Relaxed structures: Pnma Sb2Se3(101) on Fd-3m Ge(110)

1 cell of Sb2Se3(101) on 3 of Ge(110), with [010] along [1-10]; the film is strained by +1.6% and +0.2% in the plane and +0.0% along its normal. The learned potential PET-MAD placed the film on the substrate, for up to three pairs of terminations. DFT then relaxed up to 6 Å on each side of the interface, with the rest of the substrate held and the rest of the film rigid, and the same atoms of each slab alone.

The interface (66 Ge, 6 H, 24 Sb and 36 Se atoms), relaxed in r2SCAN+rVV10:
132
Lattice="4.0008 0 0 0 16.974 0 0 0 61.44" pbc="T T F"
H 0.011 1.942 6.785
H 2.002 5.136 6.781
H 0.011 7.6 6.785
H 2.002 10.793 6.781
H 0.011 13.258 6.785
H 2.002 16.451 6.781
Ge 0.004 2.852 8.027
Ge 2.004 4.229 8.027
Ge 0.004 8.509 8.027
Ge 2.004 9.887 8.027
Ge 0.004 14.168 8.027
Ge 2.004 15.545 8.027
Ge 2.004 0.001 9.998
Ge 0.004 1.418 9.998
Ge 2.004 5.659 9.998
Ge 0.004 7.076 9.998
Ge 2.004 11.317 9.998
Ge 0.004 12.734 9.998
Ge 0.002 2.829 12.001
Ge 2.003 4.246 12
Ge 0.002 8.487 12.001
Ge 2.003 9.904 12
Ge 0.002 14.145 12.001
Ge 2.003 15.562 12
Ge 2 0 14.001
Ge 0 1.415 14.001
Ge 2 5.658 14.001
Ge 0 7.072 14.001
Ge 2 11.316 14.001
Ge 0 12.73 14.001
Ge 0 2.829 16.002
Ge 2 4.244 16.002
Ge 0 8.487 16.002
Ge 2 9.902 16.002
Ge 0 14.145 16.002
Ge 2 15.559 16.002
Ge 2 0 18.002
Ge 0 1.415 18.002
Ge 2 5.658 18.002
Ge 0 7.072 18.002
Ge 2 11.316 18.002
Ge 0 12.73 18.002
Ge 0 2.829 20.003
Ge 2 4.244 20.003
Ge 0 8.487 20.003
Ge 2 9.902 20.003
Ge 0 14.145 20.003
Ge 2 15.559 20.003
Ge 2 0 22.003
Ge 0 1.415 22.003
Ge 2 5.658 22.003
Ge 0 7.072 22.003
Ge 2 11.316 22.003
Ge 0 12.73 22.003
Ge 0.015 14.192 23.931
Ge 3.986 2.804 24.034
Ge 1.99 4.242 24.049
Ge 0.005 8.487 24.028
Ge 2.011 9.906 23.998
Ge 2.006 15.572 23.994
Ge 3.94 1.256 25.941
Ge 2.092 11.476 25.867
Ge 0.075 12.86 25.948
Ge 1.99 5.657 26.103
Ge 0 7.064 26.057
Ge 1.944 16.826 26.088
Ge 3.966 14.417 27.828
Ge 1.899 3.965 27.889
Ge 0.155 8.7 27.881
Ge 2.126 10.113 27.857
Ge 3.908 2.58 27.961
Ge 1.969 15.807 28.396
Se 3.877 12.96 29.899
Se 1.142 7.896 30.001
Sb 1.862 11.146 30.298
Se 1.747 4.455 30.357
Sb 3.768 2.523 30.756
Se 1.654 0.52 31.766
Sb 3.483 7.29 32.013
Sb 3.581 15.278 32.535
Se 3.422 9.732 32.828
Se 1.557 13.441 33.211
Se 3.63 3.437 33.581
Se 1.304 6.783 34.049
Sb 1.642 1.637 34.188
Sb 1.398 9.285 34.926
Se 3.571 16.283 34.892
Sb 1.408 13.859 35.865
Se 3.409 12.069 36.038
Sb 3.402 5.964 36.408
Se 3.4 8.615 36.769
Se 3.402 2.704 36.95
Se 1.403 5.804 38.183
Se 1.402 16.86 38.353
Sb 1.402 2.536 38.725
Se 1.399 13.418 39.104
Sb 3.404 11.632 39.279
Se 1.403 9.232 40.226
Sb 3.401 16.207 40.208
Sb 3.405 7.087 40.855
Se 3.399 1.649 41.126
Se 1.408 5.245 41.587
Se 3.404 12.01 41.909
Se 1.403 15.61 42.359
Sb 1.405 10.171 42.644
Sb 1.398 1.054 43.275
Se 3.405 8.026 43.275
Sb 1.408 5.629 44.214
Se 3.409 3.838 44.387
Sb 3.402 14.707 44.757
Se 3.4 0.385 45.117
Se 3.402 11.448 45.299
Se 1.403 14.548 46.532
Se 1.402 8.63 46.702
Sb 1.402 11.28 47.074
Se 1.399 5.188 47.453
Sb 3.404 3.402 47.628
Se 1.403 1.002 48.575
Sb 3.401 7.977 48.557
Sb 3.397 15.844 49.193
Se 3.405 10.42 49.428
Se 1.405 13.962 49.921
Se 3.404 3.783 50.283
Se 1.407 7.406 50.6
Sb 1.399 1.951 50.979
Sb 1.403 9.778 51.621
Se 3.405 16.802 51.581
Sb 1.402 14.282 52.518
Se 3.404 12.586 52.949
Sb 3.408 6.387 52.996
Se 3.406 9.012 53.436
Se 1.407 5.864 54.645

The strained slab of Pnma Sb2Se3(101) alone (24 Sb and 36 Se atoms), relaxed in r2SCAN+rVV10:
60
Lattice="4.0008 0 0 0 16.974 0 0 0 40.32" pbc="T T F"
Se 3.437 11.412 7.223
Se 1.436 8.319 8.463
Sb 1.437 10.93 8.883
Se 1.439 4.716 8.973
Sb 3.439 3.014 9.373
Se 1.441 0.497 10.324
Sb 3.436 7.536 10.273
Sb 3.44 15.349 10.931
Se 3.436 9.9 11.308
Se 1.442 13.511 11.646
Se 3.44 3.343 11.961
Se 1.437 6.886 12.446
Sb 1.438 1.467 12.713
Se 3.441 16.329 13.318
Sb 1.433 9.311 13.356
Sb 1.443 13.885 14.294
Se 3.445 12.095 14.467
Sb 3.438 5.99 14.838
Se 3.435 8.641 15.198
Se 3.437 2.731 15.38
Se 1.438 5.831 16.613
Se 1.437 16.887 16.783
Sb 1.438 2.563 17.155
Se 1.434 13.445 17.534
Sb 3.439 11.659 17.709
Sb 3.437 16.234 18.638
Se 1.438 9.259 18.655
Sb 3.44 7.113 19.285
Se 3.434 1.676 19.556
Se 1.443 5.271 20.016
Se 3.439 12.037 20.338
Se 1.438 15.637 20.789
Sb 1.44 10.197 21.074
Sb 1.433 1.081 21.704
Se 3.44 8.052 21.704
Sb 1.443 5.655 22.643
Se 3.445 3.865 22.816
Sb 3.438 14.733 23.186
Se 3.435 0.411 23.547
Se 3.437 11.474 23.728
Se 1.438 14.574 24.961
Se 1.437 8.656 25.131
Sb 1.438 11.306 25.503
Se 1.434 5.214 25.882
Sb 3.439 3.428 26.057
Se 1.438 1.028 27.004
Sb 3.437 8.003 26.986
Sb 3.432 15.871 27.622
Se 3.44 10.446 27.857
Se 1.44 13.989 28.35
Se 3.439 3.809 28.712
Se 1.443 7.432 29.029
Sb 1.434 1.978 29.409
Se 3.44 16.828 30.011
Sb 1.438 9.804 30.051
Sb 1.437 14.308 30.947
Sb 3.443 6.413 31.426
Se 3.439 12.613 31.378
Se 3.441 9.038 31.865
Se 1.442 5.89 33.074
